Relaxed surfaces of Zr3TaN2 (Cmcm)

Miller indices refer to the conventional cell with roughly a = 7.7 Å, b = 7.4 Å, c = 6.5 Å. A slab's termination, or an adsorbate's site, needn't be the most stable one. Unless it was free, the lattice is the bulk crystal's, which may come from another functional.

A (011) slab (20 N, 10 Ta and 30 Zr atoms), relaxed in r2SCAN:
60
Lattice="7.6694 0 0 0 9.843 0 0 0 27.0868" pbc="T T F"
N 0 8.016 7.974
N 0 4.215 8.492
Zr 3.835 6.97 8.548
N 3.835 9.189 8.47
Ta 0 2.148 8.683
Zr 1.594 9.212 8.654
Zr 6.075 9.212 8.654
Zr 2.215 4.249 8.752
Zr 5.454 4.249 8.752
Zr 3.835 1.573 8.897
Ta 0 6.348 8.961
N 0 0.425 9.839
N 3.835 5.301 9.914
Ta 3.835 9.133 10.849
Zr 0 4.163 10.927
Zr 1.595 1.491 11.104
N 3.835 1.511 11.069
Zr 6.074 1.491 11.104
N 0 6.424 11.092
Zr 2.24 6.417 11.097
Zr 5.429 6.417 11.097
Ta 3.835 3.692 11.325
Zr 0 8.667 11.36
N 3.835 7.557 12.276
N 0 2.501 12.401
Zr 3.835 1.409 13.334
Ta 0 6.363 13.285
Zr 1.602 3.64 13.543
N 3.835 3.64 13.543
Zr 6.068 3.64 13.543
N 0 8.562 13.543
Zr 2.254 8.562 13.543
Zr 5.415 8.562 13.543
Ta 0 0.918 13.801
Zr 3.835 5.872 13.753
N 0 4.78 14.686
N 3.835 9.567 14.811
Zr 0 8.457 15.726
Ta 3.835 3.589 15.762
N 0 0.856 15.995
Zr 2.24 0.864 15.99
Zr 5.429 0.864 15.99
Zr 1.595 5.79 15.983
N 3.835 5.77 16.018
Zr 6.074 5.79 15.983
Zr 0 3.118 16.16
Ta 3.835 7.991 16.238
N 3.835 1.98 17.173
N 0 6.856 17.248
Ta 0 0.933 18.126
Zr 3.835 5.708 18.19
Zr 2.215 3.032 18.335
Zr 5.454 3.032 18.335
Ta 0 5.133 18.403
Zr 1.594 7.912 18.433
Zr 6.075 7.912 18.433
Zr 3.835 0.31 18.539
N 0 3.066 18.595
N 3.835 7.935 18.617
N 0 9.108 19.113

A (201) slab (32 N, 16 Ta and 48 Zr atoms), relaxed in r2SCAN:
96
Lattice="8.3982 0 0 -1.8793 13.285 0 0 0 28.2065" pbc="T T F"
N 0.784 11.585 7.749
Zr 7.201 0.497 7.943
Zr 2.09 7.116 7.936
N 5.31 1.43 8.265
Zr -0.638 5.941 8.302
N 0.196 8.055 8.295
Zr 2.562 12.593 8.291
Ta 1.192 9.951 8.685
Ta 6.281 3.255 8.833
Zr 3.376 2.311 8.926
Zr 6.644 8.912 8.929
N -0.197 4.045 9.172
N 3.07 10.697 9.203
Zr -0.413 12.469 9.332
Zr 4.769 5.809 9.43
N 7.816 0.044 9.949
Ta 1.687 4.793 9.87
N 2.682 6.674 9.945
Ta 4.961 11.433 9.854
Zr 0.347 2.12 10.049
Zr 3.609 8.739 10.066
Zr 5.826 1.009 10.592
Zr 0.672 7.625 10.593
N 2.371 2.868 10.764
N 5.623 9.508 10.755
Zr 7.302 4.794 11.169
Zr 2.146 11.401 11.186
Zr 4.367 3.618 11.498
Zr -0.763 10.248 11.451
N 5.286 5.678 11.606
N 0.133 12.311 11.562
Ta 2.931 0.959 11.674
Ta 6.179 7.613 11.722
Zr 3.21 6.458 12.148
Zr 6.483 13.104 12.13
N 4.882 1.684 12.483
N -0.263 8.333 12.495
Zr 1.406 3.527 12.703
Zr 4.673 10.174 12.712
Ta 6.865 2.373 13.217
Ta 1.716 9.009 13.211
N 7.74 4.322 13.3
N 2.608 10.957 13.298
Zr 0.241 6.384 13.473
Zr 3.505 13.027 13.459
Zr 5.746 5.28 13.823
Zr 0.602 11.914 13.804
N 7.407 0.486 14.097
N 2.264 7.132 14.109
Zr 3.925 2.337 14.383
Zr -1.208 8.988 14.402
Zr 1.032 1.233 14.733
Zr 4.287 7.875 14.747
N 1.931 3.295 14.907
N 5.184 9.945 14.908
Ta 2.807 5.245 14.99
Ta 6.076 11.893 14.995
Zr -0.133 4.09 15.503
Zr 3.119 10.728 15.494
N 4.79 5.933 15.724
N -0.343 12.569 15.712
Zr 6.461 1.159 16.059
Zr 1.309 7.799 16.076
Ta 3.492 0.004 16.485
Ta 6.74 6.659 16.532
N 4.385 1.939 16.601
N -0.739 8.591 16.644
Zr 5.304 3.999 16.708
Zr 0.157 10.654 16.755
Zr 2.369 2.823 17.037
Zr 5.647 9.501 17.021
N 7.301 4.749 17.443
N 2.169 11.394 17.451
Zr 3.846 6.609 17.614
Zr -1.278 13.277 17.613
Zr 4.183 12.163 18.141
Zr 0.926 5.497 18.157
N 6.99 0.943 18.262
Ta 7.984 2.824 18.337
N 1.855 7.573 18.258
Ta 2.831 9.469 18.353
Zr 4.902 1.809 18.776
Zr -0.193 8.434 18.874
N 1.47 3.572 19.035
N 4.722 10.205 19.003
Zr 6.295 5.306 19.281
Zr 1.148 11.99 19.277
Ta 3.391 4.363 19.374
Ta 6.6 10.951 19.521
Zr 1.911 1.676 19.904
N 4.361 6.187 19.942
Zr 5.23 8.309 19.916
N -0.802 12.847 19.911
Zr 7.581 0.501 20.27
Zr 2.47 7.12 20.263
N 7.008 9.317 20.458

A (110) slab (8 N, 4 Ta and 12 Zr atoms), relaxed in r2SCAN:
24
Lattice="5.3284 0 0 0 6.4914 0 0 0 25.5273" pbc="T T F"
N 2.497 1.623 7.922
Zr 1.289 0.026 8.355
Zr 1.289 3.219 8.355
Ta 4.059 1.623 9.105
Zr 3.93 4.869 9.15
N 5.14 3.287 10.04
N 5.14 6.45 10.04
Zr 1.005 1.623 11.08
Ta 0.949 4.869 11.059
Zr 3.634 -0.001 11.765
Zr 3.634 3.246 11.765
N 2.323 4.869 12.705
N 2.432 1.623 12.822
Zr 1.121 0.001 13.762
Zr 1.121 3.245 13.762
Zr 3.75 4.869 14.447
Ta 3.806 1.623 14.468
N 4.943 0.042 15.488
N 4.943 3.204 15.488
Zr 0.825 1.623 16.377
Ta 0.696 4.869 16.422
Zr 3.466 3.272 17.172
Zr 3.466 6.465 17.172
N 2.258 4.869 17.605

A (021) slab (32 N, 16 Ta and 48 Zr atoms), relaxed in r2SCAN with the first 30 atoms held:
96
Lattice="8.3982 0 0 1.3944 13.6463 0 0 0 27.8568" pbc="T T F"
Ta 4.749 6.748 12.071
Ta 9.646 13.571 12.071
N 1.224 4.938 12.469
N 6.12 11.762 12.469
Zr 6.2 3.182 12.663
Zr 2.699 10.005 12.663
Zr 5.294 0.189 13.199
N 4.267 2.19 13.199
Zr 3.24 4.191 13.199
Zr 1.792 7.012 13.199
N 9.163 9.013 13.199
Zr 8.136 11.014 13.199
Zr 2.333 1.197 13.735
Zr 7.229 8.021 13.735
N 3.808 6.264 13.928
N 8.704 13.088 13.928
Ta 8.681 4.455 14.326
Ta 5.179 11.278 14.326
Zr 7.802 1.477 14.806
N 6.776 3.477 14.806
Zr 5.749 5.478 14.806
Zr 4.3 8.3 14.806
N 3.274 10.301 14.806
Zr 2.247 12.301 14.806
Ta 4.871 2.5 15.286
Ta 1.369 9.323 15.286
N 1.345 0.69 15.683
N 6.241 7.514 15.683
Zr 2.82 5.757 15.877
Zr 7.716 12.581 15.877
N 2.432 1.255 7.69
Ta 3.416 6.084 8.162
Ta 8.317 12.865 8.189
N 1.619 5.119 8.254
N 6.479 11.982 8.257
Zr 4.138 0.404 8.422
Zr 2.726 3.141 8.438
Zr 9.048 7.162 8.54
Zr 7.564 9.993 8.567
Ta 8.287 4.264 9.095
Ta 4.768 11.092 9.09
Zr 1.226 0.621 9.267
N 4.599 2.365 9.278
N 1.068 9.172 9.261
Zr 6.152 7.454 9.419
Zr 5.15 4.409 9.948
Zr 3.073 8.443 9.943
Zr 6.579 1.623 9.951
N 4.176 6.464 9.99
Zr 1.637 11.212 9.953
N 9.067 13.267 10.02
Zr 2.178 5.421 10.57
Zr 7.048 12.266 10.571
N 7.169 3.682 10.705
N 3.675 10.504 10.709
Ta 3.646 1.868 11.163
Ta 8.549 8.687 11.157
N 1.75 0.898 11.526
Zr 0.74 2.885 11.565
Zr 7.672 5.73 11.595
N 6.662 7.726 11.562
Zr 5.625 9.712 11.587
Zr 4.161 12.561 11.572
N 0.901 4.773 16.419
Zr 8.258 6.771 16.448
Zr 6.826 9.585 16.407
N 5.777 11.587 16.392
Zr 4.761 13.605 16.404
Zr 1.913 2.761 16.459
Zr 7.362 3.785 16.87
Zr 3.855 10.605 16.873
N 3.918 2.011 17.212
N 8.814 8.833 17.203
Ta 0.428 0.205 17.51
Ta 5.317 7.042 17.509
Zr 5.914 1.254 18.017
Zr 4.474 4.057 18.022
Zr 2.411 8.104 18.027
Zr 9.368 10.884 18.029
N 3.391 6.055 18.053
N 8.283 12.864 18.08
Ta 6.311 11.864 18.392
Ta 1.455 5.066 18.511
N 6.427 3.288 18.853
N 2.95 10.135 18.86
Zr 2.876 1.436 19.03
Zr 7.757 8.299 19.023
Zr 4.913 9.352 19.422
Zr 3.448 12.176 19.434
Zr 8.371 2.547 19.509
Zr 6.947 5.294 19.523
N 0.977 0.524 19.758
N 5.905 7.31 19.751
N 8.81 4.521 20.092
Zr 4.044 6.398 20.055
Zr 8.923 13.192 20.06

A (332) slab (28 N, 14 Ta and 42 Zr atoms), relaxed in r2SCAN with the first 36 atoms held:
84
Lattice="5.3284 0 0 0.3821 22.1959 0 0 0 24.7341" pbc="T T F"
Zr 3.519 2.391 10.622
Zr 4.067 7.944 10.615
Zr 3.71 13.489 10.622
Ta 4.303 19.02 10.656
N 2.318 0.468 10.756
N 5.137 5.988 10.81
N 5.328 17.086 10.81
N 2.628 11.508 10.863
Zr 0.88 4.032 11.005
Zr 1.427 9.585 10.997
Ta 1.025 15.152 10.964
Zr 1.618 20.683 10.997
Zr 3.519 5.239 12.18
Ta 4.112 10.77 12.213
Zr 3.71 16.337 12.18
Zr 4.258 21.89 12.172
N 2.51 14.414 12.313
N 2.437 3.257 12.421
N 5.137 8.836 12.367
N 5.328 19.934 12.367
Ta 0.834 6.902 12.521
Zr 1.236 1.335 12.554
Zr 1.427 12.433 12.554
Zr 1.071 17.977 12.562
Zr 3.519 8.086 13.737
Zr 4.067 13.64 13.729
Zr 3.71 19.184 13.737
Ta 3.921 2.519 13.77
N 4.946 0.585 13.924
N 2.318 6.164 13.871
N 5.137 11.683 13.924
N 2.628 17.203 13.978
Zr 1.236 4.182 14.112
Zr 0.88 9.727 14.119
Zr 1.427 15.28 14.112
Ta 1.025 20.847 14.078
Zr 4.01 2.179 7.619
Zr 3.691 7.695 7.587
Zr 3.849 18.798 7.624
N 5.262 11.464 7.747
Ta 4.183 13.182 7.834
Zr 1.71 15.218 7.801
N 2.745 17.024 7.804
Zr 1.247 20.843 7.833
N 5.113 0.421 7.87
Zr 1.485 4.133 7.889
N 2.689 5.874 7.909
Ta 0.964 9.727 8.003
Ta 4.139 5.045 9.132
N 2.511 8.697 9.111
Zr 3.737 10.586 9.118
Zr 4.292 16.152 9.077
Zr 3.899 21.695 9.118
N 5.169 3.141 9.157
N 5.379 14.227 9.155
N 2.766 19.76 9.216
Zr 1.216 12.351 9.337
Ta 0.908 1.273 9.387
Zr 1.325 6.802 9.359
Zr 1.553 17.888 9.404
Ta 4.039 16.399 15.347
Zr 3.776 21.979 15.33
Zr 3.73 5.321 15.397
Zr 3.621 10.87 15.375
N 2.562 20.107 15.518
N 4.895 3.444 15.579
Zr 1.209 7.085 15.617
N 2.435 8.974 15.623
Ta 0.807 12.627 15.603
N 5.105 14.53 15.577
Zr 1.43 18.172 15.616
Zr 0.654 1.519 15.657
Ta 3.982 7.945 16.731
N 2.257 11.797 16.825
Zr 3.461 13.538 16.845
N 2.201 0.647 16.931
Zr 3.236 2.453 16.933
Ta 0.763 4.489 16.9
N 5.161 17.251 16.864
Zr 4.081 19.024 16.901
N 5.013 6.207 16.987
Zr 1.255 9.977 17.147
Zr 0.937 15.493 17.115
Zr 1.479 21.069 17.11

A (221) slab (20 N, 10 Ta and 30 Zr atoms), relaxed in r2SCAN with the first 22 atoms held:
60
Lattice="5.3284 0 0 0.1911 14.0323 0 0 0 27.1036" pbc="T T F"
Zr 3.71 5.413 11.408
Zr 1.071 7.086 11.606
N 2.51 3.517 11.754
Ta 4.303 13.916 12.059
Zr 1.427 1.575 12.214
N 5.328 12.012 12.427
Zr 3.71 8.416 12.64
Ta 1.025 10.107 12.794
N 2.628 6.474 13.099
Zr 4.067 2.905 13.247
Zr 1.427 4.578 13.445
N 5.137 0.982 13.658
Zr 3.71 11.419 13.871
Zr 1.071 13.092 14.069
N 2.51 9.523 14.217
Ta 4.112 5.89 14.522
Zr 1.427 7.581 14.677
N 5.137 3.985 14.89
Zr 3.519 0.39 15.103
Ta 0.834 2.08 15.258
N 2.628 12.479 15.562
Zr 4.067 8.911 15.711
Zr 3.887 10.339 7.811
N 0.208 13.88 7.762
Ta 1.116 12.239 8.059
N 2.886 8.57 8.352
Zr 4.137 4.826 8.462
Zr 1.67 6.841 8.503
N 5.282 3.125 8.915
Zr 3.799 13.431 8.928
Zr 0.976 1.241 8.978
N 2.74 11.488 9.268
Ta 4.34 7.864 9.641
Zr 1.521 9.632 9.697
N 5.349 5.985 9.844
Zr 3.701 2.382 10.268
Ta 1.104 4.169 10.257
N 2.572 0.485 10.597
Zr 4.235 10.953 10.814
Zr 1.602 12.633 10.969
N 5.309 9.012 11.202
Zr 1.367 10.584 15.878
N 5.165 6.977 16.112
Zr 3.573 3.331 16.368
Zr 1.002 5.061 16.455
N 2.339 1.473 16.732
Ta 3.998 11.841 17.067
Zr 1.386 13.621 17.057
N 5.101 10.002 17.469
Zr 3.688 6.326 17.662
Ta 0.823 8.116 17.683
N 2.448 4.429 18.033
Zr 3.832 0.717 18.315
Zr 1.138 2.612 18.273
N 5.138 12.891 18.424
Zr 3.482 9.142 18.826
Zr 0.971 11.172 18.843
N 2.288 7.402 18.969
Ta 3.87 3.72 19.329
Zr 1.296 5.605 19.482
